Relaxed crystal structures

K2CuAsS4 (I-4), relaxed in HSE06:
{"group": "I-4", "cell": {"a": 7.032, "c": 8.135}, "sites": [["Cu", "2a", 0, 0, 0], ["K", "2b", 0, 0, 0.5], ["K", "2c", 0, 0.5, 0.25], ["As", "2d", 0, 0.5, 0.75], ["S", "8g", 0.2773, 0.1375, 0.1041]]}

BiCu2BS4 (I-4), relaxed in HSE06:
{"group": "I-4", "cell": {"a": 5.328, "c": 10.778}, "sites": [["Cu", "2a", 0, 0, 0], ["Bi", "2b", 0, 0, 0.5], ["Cu", "2c", 0, 0.5, 0.25], ["B", "2d", 0, 0.5, 0.75], ["S", "8g", 0.2561, 0.1834, 0.1509]]}

Ba2CuInS4 (I-4), relaxed in HSE06:
{"group": "I-4", "cell": {"a": 7.229, "c": 7.988}, "sites": [["Cu", "2a", 0, 0, 0], ["Ba", "2b", 0, 0, 0.5], ["Ba", "2c", 0, 0.5, 0.25], ["In", "2d", 0, 0.5, 0.75], ["S", "8g", 0.2557, 0.1722, 0.1004]]}

Pb2CuBS4 (I-4), relaxed in r2SCAN:
{"group": "I-4", "cell": {"a": 6.692, "c": 7.234}, "sites": [["Cu", "2a", 0, 0, 0], ["Pb", "2b", 0, 0, 0.5], ["Pb", "2c", 0, 0.5, 0.25], ["B", "2d", 0, 0.5, 0.75], ["S", "8g", 0.2963, 0.1371, 0.1063]]}

Ba2CuGaS4 (I-4), relaxed in HSE06:
{"group": "I-4", "cell": {"a": 7.126, "c": 7.767}, "sites": [["Cu", "2a", 0, 0, 0], ["Ba", "2b", 0, 0, 0.5], ["Ba", "2c", 0, 0.5, 0.25], ["Ga", "2d", 0, 0.5, 0.75], ["S", "8g", 0.2674, 0.1574, 0.1063]]}
